Relaxed point defects in Ga2GeSnTe2 (R3m)

Each is one defect in a periodic cell, named by the atoms that it adds and removes. Nearby atoms may have rearranged, and its site needn't be the most stable one. Unless it was free, the lattice is the bulk crystal's, which may come from another functional.

One Te vacancy (Ga16Ge8Sn8Te15, charge +2), relaxed in r2SCAN+rVV10:
47
Lattice="2.0882 -10.8504 0 -10.4408 -3.6168 0 0 -4.8224 -11.8655" pbc="T T T"
Ge -6.29 -18.111 -11.465
Ge 0.007 -14.478 -11.498
Ge -8.344 -14.443 -11.367
Ge -6.235 -10.872 -11.36
Ge -2.111 -10.838 -11.351
Ge -4.202 -7.252 -11.37
Ge -0.002 -7.151 -11.428
Ge -4.191 -14.474 -11.345
Ga -0.426 -14.264 -9.148
Ga 0.016 -7.7 -9.1
Ga -7.932 -7.059 -9.125
Ga -8.342 -14.558 -8.955
Ga -4.217 -14.46 -8.915
Ga -6.269 -10.894 -8.942
Ga -2.168 -10.885 -8.925
Ga -4.136 -7.252 -8.949
Te -6.273 -15.758 -7.682
Te -8.35 -12.127 -7.702
Te -4.205 -12.089 -7.665
Te -0.017 -12.094 -7.72
Te -6.237 -8.476 -7.7
Te -2.066 -8.461 -7.684
Te -4.181 -4.853 -7.698
Te -8.345 -14.439 -4.3
Te -4.167 -14.435 -4.301
Te -6.265 -10.816 -4.304
Te -2.085 -10.806 -4.294
Te -8.364 -7.221 -4.297
Te -4.189 -7.194 -4.304
Te -0.007 -7.184 -4.251
Te -2.059 -3.608 -4.308
Ga -8.335 -12.029 -3.101
Ga -4.162 -12.026 -3.111
Ga 0.017 -12.047 -3.122
Ga -6.256 -8.415 -3.088
Ga -2.104 -8.401 -3.091
Ga -8.334 -4.805 -3.115
Ga -4.153 -4.788 -3.096
Ga 0.019 -4.781 -3.042
Sn -8.353 -12.004 -0.477
Sn -4.169 -12.036 -0.473
Sn -6.257 -8.44 -0.458
Sn -2.141 -8.41 -0.46
Sn -8.293 -4.856 -0.486
Sn -4.183 -4.821 -0.466
Sn -2.146 -1.231 -0.493
Sn -0.015 -4.811 -0.403

One Te vacancy (Ga16Ge8Sn8Te15, charge -2), relaxed in r2SCAN+rVV10:
47
Lattice="2.0882 -10.8504 0 -10.4408 -3.6168 0 0 -4.8224 -11.8655" pbc="T T T"
Ge 0.016 -14.538 -11.47
Ge -6.211 -10.843 -11.45
Ge -8.356 -14.473 -11.433
Ge -4.145 -14.487 -11.366
Ge -2.009 -10.813 -11.424
Ge 0.019 -7.326 -11.388
Ge -6.233 -18.107 -11.346
Ge -4.153 -7.259 -11.258
Ga -8.305 -14.508 -9.012
Ga 0.02 -14.531 -9.033
Ga -6.23 -10.86 -9.014
Ga -2.068 -10.859 -9.013
Ga 0.012 -7.278 -8.968
Ga -4.152 -14.497 -8.941
Ga -8.332 -7.271 -8.918
Ga -4.178 -7.252 -8.851
Te -8.302 -12.103 -7.782
Te -4.148 -12.072 -7.769
Te 0.03 -12.111 -7.824
Te -6.238 -15.706 -7.718
Te -6.261 -8.5 -7.678
Te -2.052 -8.489 -7.707
Te 0 -4.859 -7.728
Te -4.13 -4.809 -7.691
Te -4.255 -14.38 -4.272
Te -2.165 -10.814 -4.253
Te 0.02 -7.229 -4.261
Te -8.566 -14.719 -4.181
Te -6.313 -10.805 -4.244
Te -8.33 -7.216 -4.247
Te -4.059 -6.911 -4.188
Ga -0.485 -4.519 -3.399
Ga -0.387 -12.649 -3.114
Ga -8.433 -12.149 -3.093
Ga -4.233 -12.001 -3.071
Ga -2.072 -8.362 -3.088
Ga -6.203 -8.294 -3.097
Ga -8.397 -4.836 -3.08
Ga -3.868 -4.151 -3.127
Sn 0.051 -4.841 -0.692
Sn -8.317 -12.088 -0.463
Sn -6.229 -8.458 -0.467
Sn -2.072 -8.425 -0.456
Sn -4.114 -4.778 -0.519
Sn -2.087 -1.314 -0.498
Sn -4.134 -12.085 -0.428
Sn -8.36 -4.84 -0.446

One Te vacancy (Ga16Ge8Sn8Te15, charge +1, atomic moments summing to 0.4 μB), relaxed in r2SCAN+rVV10:
47
Lattice="2.0882 -10.8504 0 -10.4408 -3.6168 0 0 -4.8224 -11.8655" pbc="T T T"
Ge 0.001 -14.478 -11.506
Ge -6.261 -18.118 -11.41
Ge -8.348 -14.461 -11.38
Ge -4.192 -14.478 -11.351
Ge -6.26 -10.862 -11.364
Ge -2.101 -10.836 -11.357
Ge -4.193 -7.248 -11.376
Ge 0.018 -7.187 -11.409
Ga -0.373 -14.291 -9.141
Ga -8.329 -14.527 -8.962
Ga -8.259 -7.295 -8.992
Ga -4.151 -7.269 -8.953
Ga 0.06 -7.338 -8.994
Ga -4.221 -14.5 -8.92
Ga -6.252 -10.893 -8.937
Ga -2.128 -10.848 -8.928
Te -6.29 -15.796 -7.722
Te -8.334 -12.107 -7.723
Te -4.17 -12.099 -7.697
Te 0.002 -12.09 -7.741
Te -6.231 -8.488 -7.718
Te -2.029 -8.408 -7.723
Te -4.173 -4.86 -7.716
Te -8.347 -14.439 -4.308
Te -4.165 -14.436 -4.314
Te -6.262 -10.819 -4.31
Te -2.079 -10.808 -4.299
Te -8.363 -7.229 -4.318
Te -4.187 -7.192 -4.318
Te 0.001 -7.197 -4.263
Te -2.065 -3.599 -4.311
Ga -8.33 -12.035 -3.091
Ga -4.163 -12.03 -3.101
Ga 0.02 -12.04 -3.108
Ga -6.254 -8.414 -3.092
Ga -2.103 -8.402 -3.098
Ga -8.331 -4.813 -3.128
Ga -4.156 -4.791 -3.092
Ga 0.017 -4.785 -3.053
Sn -8.325 -12.038 -0.465
Sn -4.174 -12.046 -0.46
Sn -6.263 -8.436 -0.459
Sn -2.143 -8.411 -0.466
Sn -8.32 -4.837 -0.504
Sn -4.19 -4.825 -0.46
Sn -2.112 -1.243 -0.48
Sn -0.008 -4.813 -0.416

One Te vacancy (Ga16Ge8Sn8Te15, charge -1, atomic moments summing to 0.6 μB), loosely relaxed in r2SCAN+rVV10:
47
Lattice="2.0882 -10.8504 0 -10.4408 -3.6168 0 0 -4.8224 -11.8655" pbc="T T T"
Ge -8.341 -14.479 -11.478
Ge 0.003 -14.525 -11.467
Ge -6.245 -18.107 -11.371
Ge -4.154 -14.485 -11.384
Ge -6.237 -10.84 -11.429
Ge -2.078 -10.847 -11.402
Ge 0.001 -7.253 -11.357
Ge -4.177 -7.242 -11.264
Ga -8.345 -14.499 -9.042
Ga -4.158 -14.485 -8.958
Ga 0.005 -14.543 -9.029
Ga -6.241 -10.863 -8.99
Ga -2.083 -10.875 -8.986
Ga -8.348 -7.273 -8.942
Ga -4.185 -7.258 -8.854
Ga 0.006 -7.277 -8.937
Te -6.261 -15.692 -7.777
Te -8.319 -12.118 -7.776
Te -4.159 -12.076 -7.752
Te 0.026 -12.115 -7.83
Te -6.277 -8.489 -7.691
Te -2.066 -8.496 -7.71
Te -0.009 -4.855 -7.732
Te -4.15 -4.817 -7.7
Te -4.194 -14.392 -4.254
Te -6.29 -10.794 -4.27
Te -8.339 -7.178 -4.315
Te -0.001 -7.2 -4.3
Te -8.516 -14.655 -4.214
Te -2.102 -10.864 -4.247
Te -4.07 -6.969 -4.229
Ga -0.286 -4.588 -3.214
Ga -0.257 -12.64 -3.109
Ga -8.41 -12.097 -3.109
Ga -4.213 -11.996 -3.078
Ga -2.065 -8.38 -3.106
Ga -6.221 -8.301 -3.112
Ga -8.384 -4.818 -3.089
Ga -3.855 -4.278 -3.109
Sn -8.333 -12.095 -0.483
Sn -6.227 -8.435 -0.484
Sn -2.082 -8.438 -0.48
Sn -8.362 -4.837 -0.463
Sn -4.148 -4.769 -0.485
Sn -0.009 -4.809 -0.533
Sn -2.111 -1.294 -0.489
Sn -4.152 -12.077 -0.444

One Te vacancy (Ga16Ge8Sn8Te15, charge -3, atomic moments summing to 0.6 μB), relaxed in r2SCAN+rVV10:
47
Lattice="2.0882 -10.8504 0 -10.4408 -3.6168 0 0 -4.8224 -11.8655" pbc="T T T"
Ge 0.008 -14.555 -11.465
Ge -6.245 -18.098 -11.351
Ge -8.383 -14.455 -11.396
Ge -4.154 -14.482 -11.367
Ge -6.209 -10.833 -11.422
Ge -2.054 -10.803 -11.406
Ge -0.011 -7.288 -11.371
Ge -4.122 -7.273 -11.332
Ga -8.334 -14.492 -8.974
Ga 0.016 -14.524 -9.028
Ga -6.244 -10.863 -8.989
Ga -2.073 -10.86 -8.997
Ga 0.008 -7.265 -8.957
Ga -4.155 -14.491 -8.944
Ga -8.335 -7.259 -8.924
Ga -4.16 -7.261 -8.922
Te 0.016 -12.119 -7.782
Te -6.243 -15.695 -7.713
Te -8.319 -12.087 -7.737
Te -4.153 -12.077 -7.745
Te -6.251 -8.478 -7.696
Te -2.062 -8.48 -7.707
Te -4.138 -4.83 -7.706
Te 0.002 -4.842 -7.712
Te -8.476 -14.558 -4.185
Te -4.22 -14.404 -4.241
Te -6.292 -10.806 -4.236
Te -2.125 -10.835 -4.224
Te -8.377 -7.202 -4.191
Te -0.016 -7.188 -4.207
Te -4.138 -7.07 -4.215
Ga -0.185 -12.767 -3.283
Ga -0.575 -4.456 -3.342
Ga -3.716 -4.313 -3.268
Ga -8.411 -12.085 -3.081
Ga -4.197 -12.023 -3.068
Ga -2.104 -8.41 -3.088
Ga -6.245 -8.333 -3.079
Ga -8.381 -4.784 -3.073
Sn -4.14 -4.799 -0.599
Sn 0.015 -4.818 -0.646
Sn -2.078 -1.296 -0.607
Sn -8.337 -12.064 -0.446
Sn -4.132 -12.086 -0.424
Sn -6.255 -8.45 -0.445
Sn -2.075 -8.416 -0.448
Sn -8.365 -4.842 -0.433

One Ge vacancy (Ga16Ge7Sn8Te16, charge -4), loosely relaxed in r2SCAN+rVV10:
47
Lattice="2.0882 -10.8504 0 -10.4408 -3.6168 0 0 -4.8224 -11.8655" pbc="T T T"
Ge -6.386 -18.003 -11.456
Ge -8.335 -14.546 -11.467
Ge -4.049 -14.406 -11.452
Ge -2.086 -11.004 -11.458
Ge -6.274 -10.844 -11.401
Ge -4.095 -7.223 -11.442
Ge -0.135 -7.186 -11.446
Ga -0.028 -14.497 -9.818
Ga -8.387 -14.474 -9.04
Ga -4.169 -14.546 -9.027
Ga -6.245 -10.881 -8.973
Ga -2.032 -10.848 -9.029
Ga -8.393 -7.297 -9.028
Ga -4.195 -7.242 -9.015
Ga 0.017 -7.213 -9.016
Te 0.023 -12.106 -7.896
Te -4.151 -4.854 -7.872
Te -0.041 -4.825 -7.865
Te -6.287 -15.704 -7.815
Te -8.334 -12.08 -7.785
Te -4.137 -12.095 -7.799
Te -6.264 -8.473 -7.783
Te -2.079 -8.449 -7.79
Te -4.191 -14.424 -4.265
Te -8.377 -7.193 -4.271
Te -4.176 -7.205 -4.306
Te 0.018 -7.22 -4.252
Te -2.096 -3.607 -4.275
Te -8.375 -14.42 -4.209
Te -6.237 -10.806 -4.228
Te -2.058 -10.822 -4.232
Ga -6.241 -8.38 -3.069
Ga -4.17 -4.815 -3.083
Ga -4.126 -12.002 -3.01
Ga -8.369 -4.782 -3.027
Ga -0.016 -4.83 -3.039
Ga 0.005 -12.055 -2.869
Ga -8.333 -12.011 -2.859
Ga -2.058 -8.406 -2.879
Sn -4.144 -4.845 -0.457
Sn -4.185 -12.06 -0.382
Sn -6.229 -8.454 -0.447
Sn -8.403 -4.801 -0.395
Sn -0.017 -4.816 -0.407
Sn -0.053 -11.584 -0.221
Sn -1.612 -8.72 -0.226
Sn 1.64 -8.634 -0.222

One Ge vacancy (Ga16Ge7Sn8Te16, charge +2), relaxed in r2SCAN+rVV10:
47
Lattice="2.0882 -10.8504 0 -10.4408 -3.6168 0 0 -4.8224 -11.8655" pbc="T T T"
Ge -6.441 -18.038 -11.412
Ge -3.971 -14.498 -11.374
Ge -8.35 -14.403 -11.36
Ge -1.96 -11.028 -11.379
Ge -6.289 -10.844 -11.361
Ge -4.242 -7.274 -11.382
Ge -0.135 -7.096 -11.411
Ga -0.279 -14.327 -9.253
Ga -8.429 -7.185 -8.982
Ga -0.119 -7.21 -8.978
Ga -4.229 -14.458 -8.936
Ga -8.422 -14.42 -8.919
Ga -6.33 -10.836 -8.93
Ga -2.145 -10.834 -8.937
Ga -4.28 -7.228 -8.94
Te -0.228 -4.701 -8.021
Te -0.064 -12.064 -7.774
Te -2.177 -8.431 -7.751
Te -4.214 -4.801 -7.786
Te -6.319 -15.645 -7.749
Te -8.458 -11.995 -7.748
Te -4.229 -12.046 -7.744
Te -6.374 -8.422 -7.743
Te -8.3 -14.474 -4.343
Te -4.103 -14.5 -4.33
Te -6.235 -10.856 -4.327
Te -2.055 -10.811 -4.28
Te -8.274 -7.233 -4.325
Te 0 -7.229 -4.268
Te -2.025 -3.61 -4.313
Te -4.004 -7.316 -4.072
Ga -8.327 -12.063 -3.173
Ga 0.047 -12.039 -3.166
Ga -4.138 -12.086 -3.137
Ga -6.219 -8.469 -3.083
Ga -8.287 -4.827 -3.112
Ga -4.094 -4.816 -3.087
Ga 0.083 -4.797 -3.108
Ga -1.881 -8.531 -2.825
Sn -4.236 -12.082 -0.502
Sn -8.55 -11.999 -0.526
Sn -6.111 -8.465 -0.46
Sn -4.077 -4.952 -0.46
Sn -8.371 -4.808 -0.482
Sn 0.001 -4.758 -0.476
Sn -2.242 -1.044 -0.516
Sn -1.309 -8.897 -0.059

One Ge vacancy (Ga16Ge7Sn8Te16, charge -2), loosely relaxed in r2SCAN+rVV10:
47
Lattice="2.0882 -10.8504 0 -10.4408 -3.6168 0 0 -4.8224 -11.8655" pbc="T T T"
Ge -8.415 -14.656 -11.451
Ge -6.342 -18.059 -11.418
Ge -4.062 -14.395 -11.408
Ge -6.237 -10.859 -11.391
Ge -2.117 -10.943 -11.423
Ge -0.029 -7.209 -11.39
Ge -4.062 -7.049 -11.395
Ga -0.201 -14.628 -9.528
Ga -8.416 -14.576 -9.013
Ga -4.187 -14.543 -8.974
Ga -6.257 -10.916 -8.963
Ga -2.074 -10.866 -8.99
Ga -8.411 -7.313 -8.983
Ga -4.189 -7.21 -8.959
Ga 0.017 -7.239 -8.961
Te -0.032 -12.194 -7.886
Te -6.302 -15.733 -7.793
Te -8.348 -12.156 -7.803
Te -4.163 -12.103 -7.757
Te -6.267 -8.498 -7.803
Te -2.086 -8.461 -7.774
Te -0.051 -4.851 -7.812
Te -4.238 -4.879 -7.697
Te -8.345 -14.439 -4.347
Te -4.189 -14.396 -4.286
Te -6.241 -10.787 -4.285
Te -8.366 -7.183 -4.29
Te -4.174 -7.154 -4.274
Te -0.007 -7.182 -4.315
Te -2.074 -10.777 -4.249
Te -2.086 -3.517 -4.225
Ga -8.344 -12.03 -3.089
Ga -4.143 -11.989 -3.051
Ga -6.249 -8.374 -3.084
Ga -8.359 -4.769 -3.063
Ga 0.005 -4.803 -3.068
Ga -4.177 -4.749 -3.076
Ga 0.03 -11.933 -2.954
Ga -2.066 -8.357 -2.891
Sn -8.682 -12.396 -0.479
Sn -6.249 -8.506 -0.456
Sn -4.19 -12.015 -0.422
Sn -8.331 -4.831 -0.426
Sn -0.027 -4.839 -0.437
Sn -4.123 -4.743 -0.446
Sn 0.183 -11.539 -0.281
Sn -1.629 -8.657 -0.235

One Ge vacancy (Ga16Ge7Sn8Te16, charge -3, atomic moments summing to 0.6 μB), loosely relaxed in r2SCAN+rVV10:
47
Lattice="2.0882 -10.8504 0 -10.4408 -3.6168 0 0 -4.8224 -11.8655" pbc="T T T"
Ge -8.374 -14.593 -11.462
Ge -2.097 -10.988 -11.451
Ge -6.375 -18.027 -11.446
Ge -4.046 -14.401 -11.426
Ge -6.262 -10.853 -11.4
Ge -0.091 -7.194 -11.422
Ge -4.086 -7.145 -11.412
Ga -0.141 -14.563 -9.609
Ga -8.404 -14.53 -9.029
Ga -4.19 -14.547 -8.997
Ga -6.258 -10.908 -8.972
Ga -2.063 -10.866 -9.019
Ga -8.411 -7.309 -9.016
Ga -4.208 -7.244 -8.981
Ga 0.015 -7.234 -8.991
Te -0.009 -12.147 -7.881
Te -6.304 -15.728 -7.804
Te -8.344 -12.125 -7.791
Te -4.155 -12.102 -7.776
Te -6.284 -8.497 -7.79
Te -2.087 -8.465 -7.786
Te -4.204 -4.878 -7.775
Te -0.053 -4.843 -7.835
Te -8.346 -14.418 -4.289
Te -4.177 -14.402 -4.272
Te -6.227 -10.79 -4.265
Te -8.362 -7.182 -4.278
Te -4.166 -7.17 -4.292
Te 0.011 -7.193 -4.299
Te -2.082 -3.554 -4.253
Te -2.056 -10.793 -4.239
Ga -6.236 -8.373 -3.077
Ga -4.162 -4.775 -3.077
Ga 0.002 -4.814 -3.059
Ga -8.326 -12.007 -2.988
Ga -4.124 -11.986 -3.028
Ga -8.354 -4.766 -3.048
Ga 0.037 -11.986 -2.911
Ga -2.054 -8.369 -2.884
Sn -8.755 -12.319 -0.372
Sn -4.19 -12.038 -0.398
Sn -6.232 -8.484 -0.45
Sn -8.373 -4.814 -0.413
Sn -4.133 -4.801 -0.448
Sn -0.024 -4.825 -0.426
Sn 0.052 -11.547 -0.243
Sn -1.595 -8.709 -0.227

One Ge vacancy (Ga16Ge7Sn8Te16, charge +1, atomic moments summing to 0.6 μB), relaxed in r2SCAN+rVV10:
47
Lattice="2.0882 -10.8504 0 -10.4408 -3.6168 0 0 -4.8224 -11.8655" pbc="T T T"
Ge -6.44 -18.038 -11.42
Ge -3.957 -14.505 -11.357
Ge -8.343 -14.423 -11.372
Ge -1.947 -11.028 -11.361
Ge -6.276 -10.846 -11.374
Ge -4.224 -7.259 -11.385
Ge -0.134 -7.108 -11.416
Ga -0.324 -14.312 -9.242
Ga -8.459 -7.201 -8.99
Ga -0.119 -7.203 -8.985
Ga -4.228 -14.483 -8.924
Ga -8.434 -14.442 -8.933
Ga -6.319 -10.845 -8.945
Ga -2.13 -10.833 -8.924
Ga -4.271 -7.208 -8.943
Te -0.237 -4.713 -8.003
Te -6.333 -15.661 -7.751
Te -8.446 -12.007 -7.775
Te -6.372 -8.426 -7.773
Te -2.175 -8.425 -7.751
Te -4.225 -12.057 -7.744
Te -0.058 -12.04 -7.729
Te -4.239 -4.825 -7.721
Te -8.307 -14.458 -4.35
Te -4.116 -14.493 -4.305
Te -6.219 -10.834 -4.337
Te -2.063 -10.808 -4.296
Te -8.28 -7.227 -4.31
Te 0.001 -7.221 -4.3
Te -2.032 -3.616 -4.326
Te -4.008 -7.303 -4.109
Ga -8.321 -12.036 -3.181
Ga 0.036 -12.041 -3.175
Ga -4.129 -12.068 -3.131
Ga -6.2 -8.45 -3.083
Ga -8.309 -4.818 -3.104
Ga -4.092 -4.825 -3.085
Ga 0.071 -4.812 -3.116
Ga -1.88 -8.522 -2.791
Sn -4.233 -12.085 -0.5
Sn -8.569 -12.024 -0.545
Sn -6.101 -8.474 -0.455
Sn -4.06 -4.945 -0.457
Sn -8.371 -4.813 -0.476
Sn 0.01 -4.766 -0.485
Sn -2.224 -1.026 -0.538
Sn -1.302 -8.895 -0.029

One Ge vacancy (Ga16Ge7Sn8Te16, charge -1, atomic moments summing to 0.6 μB), loosely relaxed in r2SCAN+rVV10:
47
Lattice="2.0882 -10.8504 0 -10.4408 -3.6168 0 0 -4.8224 -11.8655" pbc="T T T"
Ge -8.363 -14.553 -11.475
Ge -2.11 -10.949 -11.499
Ge -6.405 -18.031 -11.409
Ge -4.047 -14.4 -11.442
Ge -6.268 -10.841 -11.363
Ge -0.052 -7.175 -11.366
Ge -4.145 -7.126 -11.379
Ga -0.035 -14.808 -9.498
Ga -2.091 -10.92 -9.065
Ga -8.355 -14.574 -9.042
Ga -4.171 -14.521 -9.006
Ga -8.395 -7.305 -8.973
Ga -4.218 -7.304 -8.953
Ga -6.278 -10.934 -8.934
Ga 0.042 -7.295 -8.942
Te -0.004 -12.337 -8.09
Te -6.26 -15.728 -7.782
Te -4.153 -12.11 -7.759
Te -2.075 -8.538 -7.795
Te -4.157 -4.883 -7.82
Te -0.039 -4.882 -7.789
Te -8.352 -12.201 -7.746
Te -6.297 -8.518 -7.75
Te -8.375 -14.423 -4.269
Te -4.189 -14.399 -4.325
Te -6.252 -10.784 -4.285
Te -8.36 -7.155 -4.305
Te -4.151 -7.149 -4.293
Te -0.022 -7.146 -4.314
Te -2.058 -10.782 -4.222
Te -2.09 -3.433 -4.114
Ga -8.366 -11.988 -3.087
Ga -4.154 -12.003 -3.066
Ga -6.245 -8.357 -3.111
Ga -8.338 -4.758 -3.06
Ga 0.022 -4.762 -3.055
Ga -4.2 -4.748 -3.084
Ga -2.07 -8.348 -2.938
Ga 0.016 -11.85 -2.822
Sn -8.71 -12.242 -0.463
Sn -6.211 -8.449 -0.489
Sn -4.162 -4.777 -0.462
Sn -4.227 -12.024 -0.43
Sn -8.356 -4.803 -0.421
Sn -0.022 -4.795 -0.427
Sn -1.611 -8.65 -0.314
Sn 0.056 -11.544 -0.071

One Ga vacancy (Ga15Ge8Sn8Te16, charge -3), loosely relaxed in r2SCAN+rVV10:
47
Lattice="2.0882 -10.8504 0 -10.4408 -3.6168 0 0 -4.8224 -11.8655" pbc="T T T"
Ge -8.56 -14.364 -11.5
Ge -1.911 -10.771 -11.535
Ge 0.016 -7.422 -11.512
Ge -0.007 -14.467 -11.369
Ge -6.287 -10.859 -11.384
Ge -4.151 -7.26 -11.389
Ge -6.268 -18.078 -11.331
Ge -4.184 -14.476 -11.343
Ga -8.396 -14.49 -9.064
Ga -2.074 -10.879 -9.096
Ga 0.006 -7.278 -9.076
Ga -6.295 -10.891 -8.964
Ga -4.164 -7.278 -8.959
Ga -4.193 -14.528 -8.927
Ga 0.013 -14.488 -8.947
Ga -8.344 -7.26 -8.911
Te -8.371 -12.095 -7.756
Te -4.166 -12.089 -7.782
Te -2.061 -8.493 -7.784
Te -6.292 -15.694 -7.721
Te -0.013 -12.075 -7.75
Te -6.246 -8.482 -7.713
Te -4.164 -4.868 -7.719
Te 0.013 -4.872 -7.739
Te -4.207 -14.398 -4.273
Te -2.145 -10.815 -4.273
Te -8.355 -14.485 -4.227
Te -6.302 -10.801 -4.202
Te -8.327 -7.193 -4.19
Te -4.122 -7.179 -4.237
Te -0.008 -7.214 -4.184
Te -2.094 -3.582 -4.203
Ga -0.054 -12.076 -3.073
Ga -4.195 -12.021 -3.053
Ga -2.022 -8.421 -3.063
Ga -8.309 -4.841 -3.068
Ga -4.155 -4.719 -3.075
Ga -8.435 -12.061 -3.049
Ga -6.253 -8.319 -3.047
Sn -0.001 -4.803 -1.255
Sn -4.171 -12.065 -0.422
Sn -8.347 -12.015 -0.416
Sn -6.307 -8.481 -0.414
Sn -2.112 -8.419 -0.435
Sn -4.162 -4.873 -0.44
Sn -8.391 -4.806 -0.44
Sn -2.044 -1.206 -0.437

One Sn vacancy (Ga16Ge8Sn7Te16, charge -2), loosely relaxed in r2SCAN+rVV10:
47
Lattice="2.0882 -10.8504 0 -10.4408 -3.6168 0 0 -4.8224 -11.8655" pbc="T T T"
Ge -6.228 -11.018 -11.482
Ge -1.838 -10.748 -11.469
Ge 0.033 -7.443 -11.516
Ge -6.256 -18.06 -11.361
Ge -4.249 -14.395 -11.438
Ge 0.097 -14.393 -11.358
Ge -4.134 -7.27 -11.357
Ga -8.545 -14.784 -9.597
Ga -6.249 -11.001 -9.052
Ga 0.022 -7.333 -9.079
Ga -4.209 -14.572 -9.011
Ga -2.054 -10.945 -9.035
Ga -0.027 -14.564 -8.938
Ga -4.154 -7.353 -8.929
Ga -8.293 -7.305 -8.94
Te -8.346 -12.355 -8.084
Te -6.331 -15.726 -7.863
Te -0.009 -12.169 -7.76
Te -4.143 -12.139 -7.802
Te -6.241 -8.615 -7.754
Te -2.032 -8.533 -7.76
Te 0.041 -4.953 -7.798
Te -4.205 -4.936 -7.75
Te -4.121 -14.417 -4.288
Te -2.053 -10.792 -4.28
Te -4.074 -7.163 -4.292
Te -6.222 -10.811 -4.242
Te -8.335 -7.187 -4.192
Te -1.942 -3.568 -4.17
Te -8.309 -14.307 -4.11
Te 0.096 -7.132 -4.14
Ga -4.089 -4.756 -3.079
Ga -4.124 -12.018 -3.031
Ga 0.032 -11.986 -3.039
Ga -6.152 -8.365 -2.998
Ga -2.001 -8.383 -3.026
Ga -8.28 -4.767 -3.026
Ga -8.266 -11.876 -2.807
Ga 0.121 -4.77 -2.698
Sn -4.084 -4.886 -0.462
Sn -4.121 -12.04 -0.393
Sn -6.636 -8.738 -0.427
Sn -2.06 -8.405 -0.398
Sn -8.325 -4.844 -0.407
Sn -2.016 -1.201 -0.419
Ge 0.452 -5.031 -0.198
Sn -8.237 -11.601 -0.089

One Sn vacancy (Ga16Ge8Sn7Te16, charge -3, atomic moments summing to 0.6 μB), loosely relaxed in r2SCAN+rVV10:
47
Lattice="2.0882 -10.8504 0 -10.4408 -3.6168 0 0 -4.8224 -11.8655" pbc="T T T"
Ge -1.814 -10.775 -11.46
Ge 0.059 -7.5 -11.486
Ge -6.341 -18.048 -11.414
Ge -4.268 -14.411 -11.435
Ge 0.111 -14.438 -11.386
Ge -6.231 -10.981 -11.446
Ge -4.141 -7.266 -11.383
Ga -8.503 -14.584 -9.648
Ga -4.207 -14.568 -9.008
Ga 0.005 -14.516 -8.957
Ga -6.27 -10.937 -9.014
Ga -2.017 -10.949 -9.025
Ga -8.307 -7.258 -8.987
Ga -4.141 -7.315 -8.954
Ga 0.072 -7.306 -9.044
Te -6.315 -15.708 -7.856
Te -8.316 -12.194 -7.893
Te 0.02 -12.152 -7.754
Te -4.141 -12.115 -7.823
Te -6.229 -8.531 -7.771
Te -2.025 -8.516 -7.781
Te -4.168 -4.903 -7.769
Te 0.044 -4.907 -7.8
Te -4.129 -14.446 -4.264
Te -2.048 -10.811 -4.257
Te -8.312 -14.409 -4.213
Te -6.219 -10.815 -4.248
Te -8.326 -7.229 -4.202
Te -4.099 -7.196 -4.247
Te 0.08 -7.162 -4.16
Te -1.977 -3.599 -4.209
Ga -4.09 -4.78 -3.054
Ga -4.136 -12.029 -3.03
Ga 0.05 -12.03 -3.047
Ga -1.997 -8.395 -3.008
Ga -8.305 -4.818 -3.036
Ga -8.269 -11.994 -2.868
Ga -6.181 -8.405 -2.931
Ga 0.101 -4.791 -2.706
Sn -4.163 -12.06 -0.395
Sn -2.06 -8.439 -0.382
Sn -4.069 -4.898 -0.431
Sn -8.339 -4.847 -0.41
Sn -1.988 -1.248 -0.423
Sn -6.676 -8.708 -0.326
Sn -8.321 -11.564 -0.201
Ge 0.496 -5.099 -0.202

One interstitial Te atom (Ga16Ge8Sn8Te17, charge -2), loosely relaxed in r2SCAN+rVV10:
49
Lattice="2.0882 -10.8504 0 -10.4408 -3.6168 0 0 -4.8224 -11.8655" pbc="T T T"
Sn -4.271 -9.599 -11.739
Ge -6.276 -18.049 -11.408
Ge -4.185 -14.46 -11.382
Ge -0.049 -14.484 -11.398
Ge -8.387 -14.412 -11.426
Ge -2.012 -10.848 -11.426
Ge 0.022 -7.193 -11.41
Ge -6.435 -10.85 -11.171
Ge -4.251 -7.097 -11.148
Ga -0.064 -14.473 -8.958
Ga -8.424 -14.423 -8.985
Ga -2.048 -10.833 -8.993
Ga -0.008 -7.255 -8.983
Ga -8.37 -7.247 -8.996
Ga -4.204 -14.446 -8.944
Ga -6.431 -10.851 -8.78
Ga -4.231 -7.096 -8.753
Te -6.337 -15.682 -7.814
Te -4.214 -11.999 -7.784
Te -0.013 -4.836 -7.796
Te 0 -12.071 -7.721
Te -6.336 -8.403 -7.654
Te -2.09 -8.414 -7.739
Te -8.475 -12.103 -7.591
Te -4.218 -4.688 -7.568
Te -4.854 -13.983 -4.892
Te -1.745 -3.476 -4.573
Te -4.066 -7.491 -4.49
Te -2.088 -10.988 -4.319
Te 0.025 -7.194 -4.264
Te -8.17 -7.057 -4.336
Te -8.55 -14.411 -4.201
Te -6.377 -10.633 -4.201
Ga -4.262 -12.074 -3.194
Ga -2.051 -8.549 -3.171
Ga 0.163 -4.687 -3.222
Ga -8.302 -4.629 -3.209
Ga -0.075 -12.195 -3.071
Ga -8.344 -12.017 -3.064
Ga -6.151 -8.232 -3.058
Ga -2.761 -5.531 -2.774
Te -5.101 -4.238 -2.429
Sn -8.35 -4.757 -0.558
Sn -0.003 -4.743 -0.588
Sn -4.196 -12.041 -0.533
Sn -2.117 -8.432 -0.53
Sn -8.396 -12.032 -0.438
Sn -6.258 -8.358 -0.424
Sn -2.153 -1.259 -0.429
